Relaxed structures: MnPd7

In MnPd7, every Pd atom was replaced by Ni or Pt. Each began in the structure of MnPd7, and the atoms and the lattice relaxed within its symmetry.

MnNi7 (Cmmm), held on the lattice of MnPd7, spin-polarized, relaxed in PBEsol (VASP):
{"group": "Cmmm", "cell": {"a": 5.466, "b": 10.944, "c": 3.857}, "sites": [["Mn", "2a", 0, 0, 0], ["Ni", "2b", 0, 0.5, 0], ["Ni", "4i", 0, 0.251, 0], ["Ni", "8q", 0.2402, 0.3678, 0.5]]}
